Relaxed structures from a DFT study of the reaction O-H* + Ir(EtCp)(cod) → O-Ir(cod)* + EtCpH (first ligand exchange; cod = 1,5-cyclooctadiene) on α-cristobalite SiO2(101) with 4.9 single silanols per nm²

They can include metastable forms and reference structures, such as a clean host or a free molecule. Learned potentials proposed many of the starting structures, and made any amorphous part.

A slab (C8H27IrO64Si32), relaxed in r2SCAN+rVV10 with the first 40 atoms held:
132
Lattice="12.8567 0 0 -2.0524 12.6918 0 0 0 27.5" pbc="T T F"
H 7.08 2.814 6
H 3.353 5.987 6
H -0.375 9.16 6
H 8.755 12.333 6
H 1.73 0.184 6.474
H 10.859 3.357 6.474
H 7.132 6.53 6.474
H 3.405 9.703 6.474
O 5.86 1.102 7.332
O 2.133 4.275 7.332
O 11.262 7.448 7.332
O 7.535 10.621 7.332
Si 6.589 2.542 7.355
Si 2.862 5.715 7.355
Si -0.866 8.888 7.355
Si 8.264 12.061 7.355
Si 2.254 0.294 7.843
O 9.266 0.518 7.774
Si 11.383 3.467 7.843
O 5.539 3.691 7.774
Si 7.656 6.64 7.843
O 1.812 6.864 7.774
Si 3.929 9.813 7.843
O 10.942 10.037 7.774
O 0 2.816 7.898
O 9.129 5.989 7.898
O 5.402 9.162 7.898
O 1.675 12.335 7.898
Si 5.232 0.017 8.345
O 2.383 1.84 8.29
Si 1.505 3.19 8.345
O 11.512 5.013 8.29
Si 10.634 6.363 8.345
O 7.785 8.186 8.29
Si 6.907 9.536 8.345
O 4.058 11.358 8.29
O 7.806 2.577 8.414
O 4.078 5.75 8.414
O 0.351 8.923 8.414
O 9.48 12.096 8.414
Si 9.106 1.72 8.851
O 10.407 2.676 8.864
Si 5.376 4.889 8.854
O 6.678 5.847 8.865
Si 1.652 8.067 8.859
O 2.957 9.018 8.862
Si 10.78 11.238 8.853
O -0.778 12.196 8.863
O 5.277 0.69 9.802
O 1.521 3.824 9.83
O 10.648 7.001 9.826
O 6.896 10.172 9.832
O 5.182 4.291 10.342
O 10.579 10.662 10.348
O 8.926 1.145 10.354
O 1.471 7.521 10.371
O 1.719 11.689 11.105
Si 4.534 0.417 11.202
O 9.145 5.378 11.245
O 0.009 2.215 11.256
Si 0.843 3.605 11.273
Si 9.959 6.78 11.262
O 5.46 8.528 11.296
Si 6.24 9.944 11.285
O 3.516 1.631 11.504
O -0.135 4.849 11.6
O 8.96 8.008 11.585
O 5.221 11.154 11.637
Si 9.384 1.385 11.888
Si 5.623 4.499 11.887
Si 1.914 7.775 11.914
Si 11.073 10.891 11.876
O -0.314 10.296 12.117
O 10.839 0.77 12.192
O 9.492 2.954 12.243
O 7.105 3.919 12.16
O 5.718 6.069 12.238
O 3.371 7.142 12.205
O -1.69 12.465 12.226
O 5.694 0.466 12.342
O 2.038 9.336 12.281
Si 12.395 1.147 12.389
O 1.99 3.58 12.416
Si 8.647 4.323 12.378
O 11.108 6.785 12.401
Si 4.932 7.466 12.414
O 7.416 9.994 12.399
Si 1.232 10.748 12.362
Si 3.31 2.685 12.719
Si -0.398 5.962 12.748
Si 8.741 9.127 12.737
Si 4.967 12.341 12.698
O 8.306 0.611 12.829
O 4.576 3.692 12.823
O 10.015 10.115 12.835
O 0.838 6.997 12.85
O 1.532 11.588 13.68
O 8.887 4.993 13.846
O -0.197 1.798 13.86
O 5.219 8.074 13.894
H 3.265 0.912 14.072
O 3.007 1.853 14.084
H 0.723 1.755 14.161
H 9.799 4.962 14.167
O -0.732 5.229 14.166
H 6.148 8.096 14.161
O 8.386 8.399 14.154
O 4.632 11.69 14.195
H -0.328 4.369 14.328
H 8.784 7.538 14.324
H 5.367 11.249 14.638
H 0.626 9.503 15.174
Ir 2.758 11.048 15.242
H 4.957 9.714 15.943
H 0.334 11.753 15.922
H 3.542 7.86 15.964
C 1.268 9.825 15.994
C 3.987 9.865 16.424
C 1.092 11.169 16.445
H 1.303 7.77 16.604
C 3.309 8.558 16.771
C 1.783 8.708 16.888
H 4.573 11.84 17.042
C 3.767 11.107 17.082
H 3.732 8.13 17.688
H 3.424 0.071 17.799
C 1.424 11.672 17.829
H 1.487 8.905 17.921
C 2.832 11.246 18.274
H 0.666 11.344 18.552
H 2.796 10.301 18.82
H 3.234 11.984 18.97

A slab (C8H27IrO64Si32), relaxed in r2SCAN+rVV10 with the first 40 atoms held:
132
Lattice="12.8567 0 0 -2.0524 12.6918 0 0 0 27.5" pbc="T T F"
H 7.08 2.814 6
H 3.353 5.987 6
H -0.375 9.16 6
H 8.755 12.333 6
H 1.73 0.184 6.474
H 10.859 3.357 6.474
H 7.132 6.53 6.474
H 3.405 9.703 6.474
O 5.86 1.102 7.332
O 2.133 4.275 7.332
O 11.262 7.448 7.332
O 7.535 10.621 7.332
Si 6.589 2.542 7.355
Si 2.862 5.715 7.355
Si -0.866 8.888 7.355
Si 8.264 12.061 7.355
Si 2.254 0.294 7.843
O 9.266 0.518 7.774
Si 11.383 3.467 7.843
O 5.539 3.691 7.774
Si 7.656 6.64 7.843
O 1.812 6.864 7.774
Si 3.929 9.813 7.843
O 10.942 10.037 7.774
O 0 2.816 7.898
O 9.129 5.989 7.898
O 5.402 9.162 7.898
O 1.675 12.335 7.898
Si 5.232 0.017 8.345
O 2.383 1.84 8.29
Si 1.505 3.19 8.345
O 11.512 5.013 8.29
Si 10.634 6.363 8.345
O 7.785 8.186 8.29
Si 6.907 9.536 8.345
O 4.058 11.358 8.29
O 7.806 2.577 8.414
O 4.078 5.75 8.414
O 0.351 8.923 8.414
O 9.48 12.096 8.414
Si 9.106 1.722 8.847
Si 5.373 4.89 8.847
O 10.408 2.677 8.865
O 6.681 5.841 8.867
Si 1.652 8.064 8.851
O 2.954 9.02 8.864
Si 10.783 11.239 8.856
O -0.774 12.196 8.863
O 5.274 0.683 9.805
O 1.54 3.833 9.823
O 10.665 6.963 9.844
O 6.884 10.166 9.838
O 8.917 1.155 10.346
O 5.134 4.294 10.329
O 1.462 7.483 10.344
O 10.617 10.676 10.363
Si 4.626 0.392 11.244
O 0.104 2.158 11.229
O 1.823 11.649 11.192
Si 0.888 3.575 11.27
O 9.206 5.348 11.329
Si 10.04 6.74 11.311
O 5.573 8.458 11.332
Si 6.291 9.909 11.321
O 3.564 1.56 11.589
O -0.128 4.774 11.629
O 9.05 7.97 11.638
O 5.243 11.065 11.742
Si 5.661 4.455 11.847
Si 9.411 1.344 11.872
Si 1.981 7.678 11.867
Si -1.736 10.883 11.892
O 7.13 3.796 11.989
O 10.888 0.735 12.089
O 3.446 7.033 12.062
O -0.257 10.285 12.125
O 2.117 9.242 12.241
O 5.794 0.439 12.35
O 9.517 2.901 12.307
O 5.808 6.003 12.264
Si 1.301 10.627 12.343
O -1.632 12.449 12.28
Si 12.425 1.124 12.36
O 2.054 3.564 12.393
Si 8.634 4.252 12.364
O 11.203 6.73 12.432
Si 4.982 7.39 12.403
O 7.506 9.967 12.388
Si 3.359 2.679 12.739
O 8.379 0.553 12.821
O 4.648 3.656 12.831
Si -0.309 5.894 12.793
O 0.933 6.926 12.834
Si 8.814 9.104 12.771
Si 5.034 12.26 12.826
O 10.09 10.096 12.856
O -0.273 1.825 13.827
O 8.728 4.949 13.838
O 1.566 11.33 13.798
O 5.088 7.968 13.911
H 2.494 11.293 14.079
H 3.357 1.035 14.249
H 0.626 1.849 14.18
O 3.043 1.944 14.161
H 6.746 2.128 14.244
H -0.632 4.247 14.249
O -0.437 5.189 14.243
H 5.957 8.24 14.227
O 8.481 8.405 14.202
O 4.731 11.727 14.308
H 8.879 7.545 14.37
H 8.499 4.405 14.595
H 8.779 1.115 15.081
C 6.852 2.071 15.328
H 5.625 3.827 15.368
C 8.071 1.469 15.83
Ir 6.515 0.139 15.945
C 6.086 3.146 16.086
H 4.061 2.502 16.42
H 6.786 3.74 16.682
C 4.998 2.525 16.978
H 9.189 2.773 17.125
C 8.693 1.794 17.164
H 9.483 1.061 17.343
C 5.34 1.104 17.375
H 4.472 0.478 17.594
H 4.823 3.145 17.865
C 6.573 0.725 17.971
C 7.662 1.733 18.3
H 7.218 2.715 18.477
H 4.517 12.52 18.589
H 8.156 1.451 19.231
